Relaxed structures: F-43m SiC(110) on Fm-3m NaF(100)

3 cells of SiC(110) on 4 of NaF(100), with [001] along [001]; the film is strained by +4.5% and −1.5% in the plane and −0.9% along its normal. The learned potential PET-MAD placed the film on the substrate, for up to three pairs of terminations. DFT then relaxed up to 6 Å on each side of the interface, with the rest of the substrate held and the rest of the film rigid, and the same atoms of each slab alone.

The interface (36 C, 32 F, 32 Na and 36 Si atoms), relaxed in r2SCAN+rVV10:
136
Lattice="3.2144 3.2144 0 -6.4288 6.4288 0 0 0 50.4" pbc="T T F"
F -3.212 3.213 7.448
F 0.002 3.213 7.448
F -6.427 6.427 7.448
F -3.212 6.427 7.448
Na -1.607 4.819 7.485
Na 1.608 4.819 7.485
Na -4.821 8.033 7.485
Na -1.607 8.033 7.485
F -1.6 1.611 9.765
Na -3.209 3.217 9.759
Na 0.006 3.217 9.759
F -4.814 4.825 9.765
F -1.6 4.825 9.765
Na -6.423 6.432 9.759
Na -3.209 6.432 9.759
F -4.814 8.04 9.765
F 0 0 12.053
Na -1.607 1.607 12.053
Na 1.607 1.607 12.053
F -3.214 3.214 12.053
F 0 3.214 12.053
Na -4.822 4.822 12.053
Na -1.607 4.822 12.053
F -3.214 6.429 12.053
Na 0 0 14.326
F -1.607 1.607 14.326
F 1.607 1.607 14.326
Na -3.214 3.214 14.326
Na 0 3.214 14.326
F -4.822 4.822 14.326
F -1.607 4.822 14.326
Na -3.214 6.429 14.326
F 0 0 16.599
Na -1.607 1.607 16.599
Na 1.607 1.607 16.599
F -3.214 3.214 16.599
F 0 3.214 16.599
Na -4.822 4.822 16.599
Na -1.607 4.822 16.599
F -3.214 6.429 16.599
F -1.608 1.607 18.875
Na -3.213 3.214 18.877
Na 0.009 3.205 18.879
F -1.608 4.822 18.853
Na -6.424 6.426 18.904
Na -3.228 6.429 18.891
F -4.818 8.035 18.899
F -1.609 8.024 18.889
Na -1.598 4.817 21.058
Na -1.599 1.6 21.156
Na 1.608 1.618 21.21
F -3.211 3.216 21.185
F -0.028 3.243 21.174
F -6.409 6.423 21.189
F -3.2 6.373 21.21
Na -1.621 8.011 21.191
F -1.665 1.665 23.31
F -1.567 7.869 23.388
F 1.629 1.645 23.48
Na 0.074 3.131 23.476
Na -3.364 6.469 23.471
Na 0.008 0.023 23.784
Na -3.163 3.197 24.018
F -0.944 4.62 24.87
C -1.041 2.268 26.34
C -3.19 4.379 26.348
C -5.349 6.522 26.334
Si -1.418 4.032 26.398
Si 0.636 1.798 26.587
Si -3.657 6.058 26.613
C 1.619 2.778 27.805
Si 1.332 4.645 27.759
C -0.527 4.912 27.793
Si -0.804 6.762 27.776
C -2.67 7.052 27.815
Si -2.963 8.906 27.781
C -1.093 2.212 29.344
Si -1.347 4.092 29.337
C -3.231 4.349 29.348
C -5.378 6.493 29.348
Si 0.779 1.943 29.366
Si -3.503 6.219 29.375
C 1.598 2.753 30.868
Si 1.327 4.632 30.864
C -0.548 4.892 30.866
Si -0.807 6.766 30.867
C -2.686 7.038 30.871
Si -2.956 8.913 30.87
Si 0.794 1.945 32.394
C -1.082 2.211 32.394
Si -1.349 4.088 32.394
C -3.225 4.354 32.394
Si -3.492 6.231 32.394
C -5.368 6.497 32.394
C 1.597 2.747 33.917
Si 1.33 4.623 33.917
C -0.546 4.89 33.917
Si -0.813 6.766 33.917
C -2.689 7.033 33.917
Si -2.956 8.909 33.917
Si 0.794 1.945 35.441
C -1.082 2.211 35.441
Si -1.349 4.088 35.441
C -3.225 4.354 35.441
Si -3.492 6.231 35.441
C -5.368 6.497 35.441
C 1.597 2.747 36.964
Si 1.33 4.623 36.964
C -0.546 4.89 36.964
Si -0.813 6.766 36.964
C -2.689 7.033 36.964
Si -2.956 8.909 36.964
Si 0.795 1.947 38.486
C -1.08 2.215 38.484
Si -1.347 4.09 38.486
C -3.223 4.358 38.484
Si -3.49 6.233 38.486
C -5.366 6.501 38.484
C 1.594 2.744 40.009
Si 1.328 4.62 39.983
C -0.549 4.887 40.009
Si -0.815 6.763 39.983
C -2.692 7.03 40.009
Si -2.958 8.906 39.983
C -1.061 2.233 41.549
C -3.204 4.375 41.549
C -5.347 6.519 41.549
Si 0.793 1.943 41.584
Si -1.35 4.086 41.584
Si -3.493 6.229 41.584
Si 1.169 4.464 42.767
Si -0.974 6.607 42.767
Si -3.117 8.749 42.767
C 1.635 2.784 42.999
C -0.508 4.927 42.999
C -2.651 7.07 42.999

The strained slab of F-43m SiC(110) alone (36 C and 36 Si atoms), relaxed in r2SCAN+rVV10:
72
Lattice="3.2144 3.2144 0 -6.4288 6.4288 0 0 0 30.24" pbc="T T F"
C -1.024 2.249 6.788
C -3.167 4.392 6.788
C -5.31 6.535 6.788
Si 0.667 1.797 7.004
Si -1.476 3.94 7.004
Si -3.619 6.083 7.004
C 1.64 2.77 8.239
Si 1.351 4.623 8.201
C -0.503 4.913 8.239
Si -0.792 6.766 8.201
C -2.645 7.056 8.239
Si -2.935 8.909 8.201
Si 0.801 1.932 9.798
C -1.076 2.198 9.785
Si -1.342 4.075 9.798
C -3.219 4.341 9.785
Si -3.485 6.217 9.797
C -5.362 6.484 9.785
C 1.612 2.743 11.308
Si 1.346 4.619 11.306
C -0.531 4.886 11.308
Si -0.798 6.763 11.306
C -2.675 7.028 11.308
Si -2.94 8.905 11.306
Si 0.806 1.937 12.835
C -1.07 2.203 12.835
Si -1.337 4.08 12.835
C -3.213 4.346 12.835
Si -3.48 6.223 12.835
C -5.356 6.489 12.835
C 1.608 2.739 14.359
Si 1.342 4.615 14.359
C -0.535 4.882 14.359
Si -0.801 6.758 14.359
C -2.678 7.025 14.359
Si -2.944 8.901 14.359
Si 0.806 1.937 15.882
C -1.07 2.203 15.882
Si -1.337 4.08 15.882
C -3.213 4.346 15.882
Si -3.48 6.223 15.882
C -5.356 6.489 15.882
C 1.608 2.739 17.405
Si 1.342 4.615 17.406
C -0.535 4.882 17.405
Si -0.801 6.758 17.406
C -2.678 7.025 17.405
Si -2.944 8.901 17.406
Si 0.807 1.939 18.927
C -1.068 2.207 18.925
Si -1.336 4.082 18.927
C -3.211 4.35 18.925
Si -3.479 6.225 18.927
C -5.354 6.493 18.925
Si 1.339 4.612 20.424
Si -0.804 6.755 20.424
Si -2.947 8.898 20.424
C 1.605 2.736 20.45
C -0.538 4.879 20.45
C -2.681 7.021 20.45
Si 0.805 1.935 22.025
C -1.049 2.224 21.99
Si -1.338 4.078 22.025
C -3.192 4.367 21.99
Si -3.481 6.221 22.025
C -5.335 6.51 21.99
Si 1.181 4.455 23.208
Si -0.962 6.598 23.208
Si -3.105 8.741 23.208
C 1.646 2.776 23.441
C -0.497 4.919 23.441
C -2.639 7.062 23.441
